Relaxed structures: amorphous Si92Al8 oxynitride with 45% N

A learned potential made each cell by melting and quenching, and DFT then relaxed it at 0 K.

A cell of the glass, with its volume free (Al3N27O34Si35), relaxed in r2SCAN+rVV10:
99
Lattice="10.6566 0 0 0 10.6566 0 0 0 10.6566" pbc="T T T"
Si 2.013 7.682 0.028
O 10.199 4.761 0.058
N 7.485 5.267 0.186
Si 7.951 9.067 0.433
N 2.129 0.622 0.692
Si 0.651 3.795 0.756
N 7.247 10.548 0.911
O 0.86 6.944 1.06
Si 3.416 10.08 1.08
N 10.642 2.277 1.383
N 2.71 8.533 1.394
O 4.408 2.534 1.451
Si 9.692 7.572 1.597
Si 7.904 5.206 1.826
N 8.066 8.234 1.922
Si 1.245 1.229 2.037
O 9.273 6.051 2.081
O 1.07 4.577 2.176
O 4.059 0.087 2.445
N 8.225 3.587 2.422
Si 1.634 7.651 2.385
Si 7.365 0.441 2.549
Si 4.638 1.594 2.732
Si 9.526 2.511 2.678
O 6.254 1.559 2.839
O 2.182 2.328 2.832
N 0.115 8.321 2.83
O 8.815 1.079 2.951
N 6.564 5.356 3.034
Si 7.338 8.369 3.423
Si 1.4 3.65 3.462
O 2.354 6.78 3.517
O 5.77 7.838 3.451
N 0.787 0.29 3.584
Si 7.386 4.061 3.853
N 7.191 9.984 3.895
Si 5.588 6.351 3.977
N 10.612 2.837 4.064
Si 0.238 9.425 4.053
O 4.234 2.146 4.172
O 8.194 7.418 4.437
N 2.526 4.293 4.605
O 8.639 4.68 4.639
Si 2.876 5.953 4.832
Si 0.619 1.504 4.941
O 6.36 3.563 4.937
N 4.531 6.14 5.225
Si 3.36 2.879 5.318
Si 8.725 6.135 5.299
Si 6.728 10.357 5.524
N 0.042 8.867 5.608
O 10.236 6.162 5.73
N 2.059 1.929 5.809
O 6.578 1.27 5.864
O 5.271 9.714 5.931
O 2.292 6.846 6.126
Si 6.059 2.724 6.284
N 0.066 0.703 6.37
O 7.482 6.013 6.369
O 4.461 2.947 6.52
Al 0.587 7.268 6.523
N 8.016 9.796 6.518
Si 9.79 9.936 6.612
Si 1.714 0.861 7.114
O 2.911 10.365 7.131
Al 3.918 6.636 7.177
Si 4.459 9.817 7.371
N 6.977 3.362 7.598
Si 7.353 5.072 7.667
O 3.394 5.179 7.885
N 4.468 8.217 8.077
O 0.187 7.251 8.199
Si 7.987 9.951 8.24
O 5.412 0.082 8.33
N 9.675 9.605 8.304
O 7.941 0.879 8.537
O 8.761 5.258 8.462
O 6.211 5.839 8.518
O 1.476 1.289 8.651
Si 7.401 2.324 8.961
Si 10.464 8.444 9.222
Al 3.077 4.82 9.545
N 6.98 9.194 9.514
O 3.784 1.948 9.623
Si 5.244 8.442 9.601
O 8.634 3.023 9.723
O 1.321 8.811 9.773
Si 8.824 4.605 9.932
Si 2.223 1.821 10.003
Si 6.032 0.156 10.096
N 6.216 1.904 10.1
Si 5.928 5.615 10.128
O 2.764 6.462 10.084
N 1.878 3.483 10.319
N 4.764 4.441 10.318
O 5.468 7.136 10.55
Si 4.846 2.788 10.563
N 9.478 8.291 10.648
N 4.661 9.794 10.586

A cell of the glass, with its volume free (Al3N27O32Si34), relaxed in r2SCAN+rVV10:
96
Lattice="10.5308 0 0 0 10.5308 0 0 0 10.5308" pbc="T T T"
N 5.951 0.52 0.03
Si 0.198 1.712 0.044
Si 4.534 1.475 0.121
O 4.069 5.555 0.152
Si 1.363 9.548 0.338
N 9.966 7.07 0.681
Si 9.118 10.091 0.772
N 9.269 1.287 0.901
Si 9.047 5.75 1.025
O 1.374 2.079 1.121
N 7.248 3.272 1.074
N 2.671 10.029 1.279
O 7.482 6.024 1.36
N 0.028 9.403 1.398
O 3.949 1.785 1.593
N 7.763 9.444 1.616
Si 6.375 10.465 1.646
Si 2.461 1.101 1.828
Si 3.949 5.615 1.752
Si 8.222 2.117 1.986
Si 6.862 4.696 2.068
Si 10.332 7.842 2.173
O 9.758 4.99 2.256
O 5.343 5.081 2.272
O 3.589 7.134 2.316
O 5.209 9.628 2.326
Al 3.626 9.059 2.491
O 2.914 4.636 2.576
N 7.002 1.144 2.781
O 1.125 7.127 2.805
O 9.171 2.697 3.161
Si 7.983 8.777 3.174
O 2.096 0.991 3.363
N 9.2 7.781 3.409
O 7.53 4.548 3.532
Si 9.175 4.276 3.603
Si 2.436 7.199 3.694
Si 3.186 4.38 4.176
N 2.867 8.728 4.177
O 7.01 9.454 4.296
Si 7.284 0.582 4.414
O 4.755 4.053 4.526
O 8.894 0.504 4.699
O 2.366 3.102 4.78
N 2.894 5.995 4.825
Si 2.231 1.457 4.871
N 10.022 4.633 4.934
N 3.624 0.652 5.536
O 0.809 1.028 5.564
Al 3.418 9.406 5.737
N 6.547 1.388 5.79
Si 9.802 0.791 6.009
Si 5.284 4.097 6.066
Si 3.655 6.623 6.263
O 4.525 8.08 6.305
Si 4.894 1.304 6.453
N 6.92 4.002 6.53
Si 10.23 4.331 6.466
O 9.138 2.227 6.569
O 4.752 5.52 6.655
N 4.345 2.886 6.838
Si 7.512 2.42 6.903
N 1.325 4.233 7.098
O 9.588 10.232 7.159
Si 2.751 3.215 7.465
O 6.945 6.703 7.495
N 2.553 6.872 7.564
O 2.048 1.77 7.671
Si 7.396 5.191 7.744
O 5.131 0.454 7.835
N 9.133 4.67 7.765
Al 5.906 8.079 7.814
O 2.613 9.653 7.806
N 7.119 9.428 8.118
Si 1.926 5.414 8.234
Si 8.868 9.22 8.303
N 9.708 7.823 8.445
N 7.206 1.984 8.623
Si 2.21 0.53 8.675
N 3.213 4.336 8.676
Si 2.906 8.172 8.671
Si 6.494 0.333 8.821
O 4.507 8.128 8.945
N 6.372 4.664 9.133
Si 10.057 4.448 9.209
N 0.729 5.644 9.363
O 0.034 2.925 9.507
Si 4.658 4.555 9.525
O 3.432 1.05 9.604
Si 0.15 7.273 9.638
O 8.843 10.052 9.728
N 0.922 0.325 9.76
Si 6.818 3.165 9.904
N 1.715 8.156 9.911
O 5.055 2.993 10.151
O 8.927 4.748 10.29

A cell of the glass, with its volume free (Al3N27O34Si35), relaxed in r2SCAN+rVV10:
99
Lattice="10.6389 0 0 0 10.6389 0 0 0 10.6389" pbc="T T T"
Si 6.467 10.348 0.115
O 9.348 1.324 0.245
Si 5.255 5.123 0.166
N 3.398 1.49 0.276
O 1.111 10.545 0.332
Si 1.664 1.567 0.395
O 3.681 5.669 0.548
N 7.186 8.708 0.656
Si 4.945 2.311 0.768
Si 9.524 5.338 0.764
Si 6.163 7.321 0.762
Al 9.977 10.456 0.942
N 6.264 1.129 1.104
N 2.251 8.214 1.117
O 0.38 4.972 1.299
O 4.795 8.019 1.289
Si 3.527 7.038 1.447
N 6.226 5.67 1.492
N 0.952 1.939 1.884
N 4.755 3.272 2.153
O 8.817 5.861 2.239
O 0.056 9.275 2.424
N 9.148 0.376 2.58
Si 1.36 8.31 2.605
Al 7.454 1.383 2.695
Si 10.114 1.794 2.901
Si 0.93 5.057 2.87
Al 7.173 5.621 2.975
N 2.225 4.012 3.071
Si 3.86 4.497 3.078
N 3.798 6.293 3.082
N 0.809 6.779 3.051
Si 1.945 2.302 3.236
N 8.743 2.812 3.176
O 3.335 1.493 3.524
O 6.341 7.334 3.478
Si 4.802 2.292 3.627
Si 9.849 6.463 3.582
Si 9.425 9.637 3.661
O 2.241 8.883 3.841
O 6.136 1.488 3.869
N 9.045 7.873 3.922
N 10.336 4.893 4.109
O 7.671 9.816 4.057
N 0.647 1.803 4.241
Si 4.793 7.047 4.285
Si 7.466 8.259 4.349
N 4.491 3.698 4.506
Si 8.999 3.867 4.528
N 7.733 5.097 4.679
N 10.329 9.979 5.112
N 4.447 8.528 5.157
Si 0.827 0.631 5.42
Si 2.776 8.986 5.379
N 5.235 5.922 5.489
O 9.213 2.99 5.895
Si 4.381 4.525 5.945
Si 6.91 5.98 5.915
N 7.049 7.752 5.877
N 2.345 10.539 5.973
O 2.819 4.834 6.219
O 2.182 7.947 6.495
Si 5.588 8.515 6.461
Si 9.935 9.229 6.619
O 10.193 7.62 6.899
N 0.619 1.323 6.999
Si 10.211 2.671 7.149
O 5.062 3.822 7.249
O 6.075 9.906 7.152
O 8.672 10.061 7.155
O 0.547 3.929 7.252
O 7.104 5.693 7.503
Si 1.68 0.079 7.588
Si 1.92 4.664 7.56
Si 1.069 7.617 7.693
O 5.18 7.571 7.712
O 0.531 9.539 7.684
O 1.43 6.081 8.05
Si 7.414 9.736 8.102
O 4.396 1.599 8.449
Si 6.502 6.91 8.45
O 9.288 2.554 8.473
Si 4.388 3.233 8.612
O 2.88 3.861 8.617
N 7.679 8.139 8.71
N 2.588 10.259 8.986
O 1.28 8.005 9.318
O 7.348 0.062 9.403
Si 3.899 0.509 9.555
O 0.816 2.426 9.931
N 5.908 6.431 9.913
Si 9.78 2.576 10.009
N 5.167 3.546 10.132
O 4.989 10.072 10.076
Si 8.502 8.148 10.23
Si 1.822 9.159 10.265
O 9.675 9.191 10.438
O 9.095 6.628 10.511
O 9.14 3.971 10.635

A cell of the glass, with its volume free (Al3N27O32Si34), relaxed in r2SCAN+rVV10:
96
Lattice="10.6704 0 0 0 10.6704 0 0 0 10.6704" pbc="T T T"
O 5.822 8.633 0.276
O 5.969 0.57 0.439
Si 10.275 3.742 0.359
O 1.483 0.99 0.527
O 3.746 10.18 0.507
O 1.162 3.702 0.777
N 6.273 3.421 0.909
Si 4.244 6.193 0.929
O 3.412 4.817 1.116
Si 2.817 0.675 1.341
O 3.391 2.187 1.524
N 3.097 7.404 1.475
Si 2.534 3.568 1.593
O 8.002 7.899 1.614
N 9.198 3.655 1.707
Si 6.396 8.085 1.686
N 5.648 6.519 1.878
N 0.161 7.314 1.851
Si 7.398 3.614 2.016
Al 3.766 9.051 2.142
Si 1.66 6.957 2.27
Si 9.348 7.68 2.531
N 2.635 10.426 2.713
N 5.542 9.01 2.859
O 1.984 3.725 3.118
O 7.656 2.448 3.16
Si 9.265 2.792 3.214
O 9.888 1.301 3.292
Si 5.574 5.885 3.405
N 6.882 4.664 3.549
N 9.431 9.113 3.472
O 8.918 6.449 3.573
N 4.364 4.706 3.681
Si 8.967 0.039 3.893
N 2.031 6.32 3.902
O 7.395 0.215 4.043
Si 2.706 4.727 4.176
O 9.38 3.921 4.438
Si 8.363 5.227 4.431
Si 2.357 10.168 4.356
Si 5.519 3.701 4.467
Si 5.178 8.567 4.452
N 3.496 8.745 4.454
N 5.03 2.098 4.795
N 5.696 6.962 4.794
Si 2.264 7.678 4.939
N 1.165 8.97 4.859
Si 10.18 8.98 5.011
Al 6.207 0.68 5.17
N 2.346 0.855 5.381
N 9.632 10.53 5.487
Si 3.458 2.179 5.606
N 2.627 3.859 5.661
O 5.543 9.673 5.698
O 5.666 4.484 5.877
O 7.825 5.743 5.903
O 9.646 7.78 5.978
Si 6.198 5.987 6.163
O 2.438 7.159 6.44
Si 8.883 0.189 6.924
N 7.091 0.42 6.936
O 7.176 8.304 7.103
Al 1.954 1.12 7.235
N 3.6 1.9 7.289
Si 2.121 4.217 7.315
Si 8.773 8.011 7.348
N 8.992 1.803 7.438
Si 6.167 9.629 7.358
O 1.052 2.858 7.56
O 6.111 2.892 7.624
O 5.553 6.325 7.606
O 9.455 4.214 7.896
N 1.063 5.539 7.918
Si 1.854 7.065 7.945
N 9.27 9.529 7.95
Si 7.321 1.872 7.963
Si 10.129 2.775 8.2
Si 4.551 2.905 8.223
N 3.641 4.41 8.209
O 9.17 6.798 8.341
N 0.938 0.341 8.479
O 0.891 8.216 8.533
Si 10.115 5.505 8.603
Si 4.364 5.922 8.665
N 5.229 9.869 8.652
O 3.21 7.06 8.789
Si 0.057 9.581 8.813
O 7.368 1.875 9.556
O 4.717 2.35 9.72
N 10.268 2.411 9.873
Si 0.395 0.895 10.054
O 4.956 6 10.149
O 10.06 5.133 10.188
Si 5.24 10.017 10.297
O 10.312 10.106 10.323
Si 6.094 2.121 10.603

A cell of the glass, with its volume free (Al3N27O34Si35), relaxed in r2SCAN+rVV10:
99
Lattice="10.5919 0 0 0 10.5919 0 0 0 10.5919" pbc="T T T"
O 3.749 8.722 0.012
N 4.169 0.847 0.115
O 5.819 7.283 0.217
Si 5.374 8.818 0.2
O 9.553 10.129 0.323
N 1.605 10.359 0.401
Si 3.278 2.169 0.679
Si 7.787 2.618 0.745
Si 1.43 5.656 0.722
N 0.031 6.599 0.658
N 4.01 3.759 0.808
O 8.034 6.972 1.2
O 1.004 4.235 1.392
N 2.831 6.215 1.487
O 6.839 3.553 1.627
O 8.574 1.589 1.729
Si 9.167 0.09 1.806
Si 9.411 6.473 1.892
O 5.285 9.432 1.868
N 2.26 1.948 2.044
Si 1.615 0.303 2.056
Si 4.08 4.832 2.128
N 7.89 9.681 2.424
N 8.856 5.028 2.549
N 0.026 0.325 2.732
Si 1.613 3.468 2.729
O 2.705 9.899 2.8
Si 7.188 4.5 2.861
Si 6.372 10.336 2.877
N 5.584 5.279 2.984
Si 2.601 6.423 3.201
Si 4.092 9.157 3.155
N 9.641 7.504 3.298
N 6.434 1.367 3.388
N 2.873 4.552 3.367
N 4.001 7.498 3.362
Si 8.168 8.362 3.506
N 0.174 3.125 3.666
O 6.813 7.459 3.748
Si 9.478 4.264 3.952
Si 5.384 6.698 4.024
Si 10.559 1.451 4.087
N 5.209 9.968 4.177
N 7.869 3.658 4.255
Si 7.577 2.023 4.548
N 1.618 6.856 4.486
Si 5.331 1.021 4.733
O 1.415 1.108 4.739
Si 10.524 6.95 4.741
O 8.325 9.223 4.845
O 3.915 1.785 4.898
N 9.095 1.305 4.99
O 9.977 5.407 5.01
Si 2.669 1.173 5.736
N 4.825 6.609 5.653
N 6.473 1.657 5.839
Al 2.871 6.551 6.006
O 3.113 10.26 6.072
N 10.144 7.884 6.199
Si 8.582 8.659 6.324
O 7.27 7.773 6.621
Si 9.158 0.915 6.701
O 0.172 1.056 6.929
Si 5.702 7.436 6.875
O 2.204 5.208 6.958
O 2.446 2.009 7.127
N 2.294 7.936 7.125
O 8.7 10.017 7.176
O 4.864 8.765 7.326
Si 3.322 9.254 7.323
Si 6.692 2.228 7.433
Si 0.667 7.988 7.535
O 6.541 3.86 7.593
N 8.356 1.984 7.746
Si 1.045 2.011 7.941
Si 1.14 5.031 8.115
O 5.768 6.455 8.146
N 0.352 3.559 8.192
O 5.549 1.454 8.303
O 0.275 6.431 8.332
Si 5.929 4.936 8.606
O 2.891 10.167 8.611
O 4.389 4.452 8.783
N 0.195 8.885 8.919
Al 9.455 2.764 8.962
O 0.239 1.258 9.292
O 8.318 7.19 9.32
O 2.03 5.206 9.711
Al 9.983 7.384 9.7
Si 5.716 0.774 9.797
O 2.541 2.671 9.799
Si 3.326 4.101 9.868
N 6.242 9.821 9.873
Si 0.249 10.265 9.924
O 6.808 5.118 9.968
Si 3.112 10.152 10.221
O 6.736 1.843 10.439
O 8.897 3.344 10.441
Si 7.247 6.654 10.389

A cell of the glass, with its volume free (Al3N27O32Si34), relaxed in r2SCAN+rVV10:
96
Lattice="10.4887 0 0 0 10.4887 0 0 0 10.4887" pbc="T T T"
N 4.471 8.324 0.101
N 0.53 1.935 0.194
O 5.923 0.19 0.645
Al 7.585 4.238 0.563
Si 8.949 6.737 0.58
Si 3.145 9.087 0.743
Si 5.918 9.017 0.817
Si 1.705 0.955 0.881
O 9.078 3.607 0.896
N 0.017 6.186 1.035
N 1.748 8.118 0.982
N 3.979 4.013 1.073
Si 10.419 2.988 1.395
Si 5.094 5.315 1.589
O 2.64 1.829 1.844
O 6.499 4.584 1.849
O 0.792 10.393 1.948
N 1.136 4.023 1.972
O 8.157 6.894 1.986
Si 2.732 3.442 2.171
O 8.49 10.056 2.151
O 9.949 1.942 2.533
Si 0.474 5.502 2.544
N 6.093 8.836 2.528
Si 1.609 8.911 2.481
N 3.268 9.246 2.528
Si 9.801 0.37 2.718
N 4.728 6.279 2.891
Al 4.598 8.113 3.377
Si 7.47 9.411 3.352
O 1.579 6.292 3.519
N 9.581 5.273 3.624
Si 8.379 6.571 3.577
O 0.624 8.652 3.669
N 3.022 3.84 3.791
O 4.811 1.855 4.041
N 8.422 8.204 4.196
N 9.675 0.108 4.346
O 7.183 5.762 4.259
Si 5.574 5.808 4.351
N 7.008 0.219 4.517
O 8.458 2.689 4.451
Si 4.233 3.18 4.781
Si 9.493 3.945 4.776
O 0.562 3.423 4.852
Si 9.909 8.809 4.873
Si 5.442 0.7 4.998
Si 8.463 1.121 4.984
O 5.333 4.335 5.034
Si 1.441 6.906 5.076
Si 2.005 4.049 5.206
O 4.294 10.021 5.19
N 5.123 7.15 5.269
O 10.42 7.262 5.449
O 2.51 8.133 5.453
N 3.124 3.094 6.129
N 1.89 5.587 6.08
Si 3.396 9.209 6.307
O 10.317 9.42 6.348
O 5.444 1.575 6.389
O 9.179 4.131 6.389
N 8.786 1.277 6.67
Si 5.117 7.172 6.932
Si 8.66 2.89 7.312
O 2.432 9.982 7.333
O 4.506 8.623 7.354
Si 9.537 10.342 7.363
O 7.095 3.252 7.6
Si 5.859 2.245 7.782
Si 3.055 3.065 7.818
Si 2.26 5.809 7.762
O 3.925 6.249 7.795
O 6.354 6.817 7.943
O 8.402 9.382 8.049
O 2.336 1.787 8.405
O 2.188 4.313 8.383
N 0.162 0.284 8.6
Si 1.883 0.272 8.631
N 4.605 3.164 8.572
O 6.193 0.967 8.698
O 9.39 2.777 8.758
N 1.917 6.849 9.13
Si 6.699 6.683 9.54
Si 9.835 1.43 9.577
Al 3.798 6.912 9.584
Si 8.473 9.198 9.663
N 8.432 0.538 10.119
Si 4.919 3.807 10.116
N 7.975 5.735 10.055
Si 6.81 1.127 10.177
N 5.224 5.701 10.235
N 9.676 8.068 10.159
N 7.048 8.322 10.194
N 2.496 10.425 10.266
O 6.45 2.86 10.424
Si 0.768 7.294 10.395
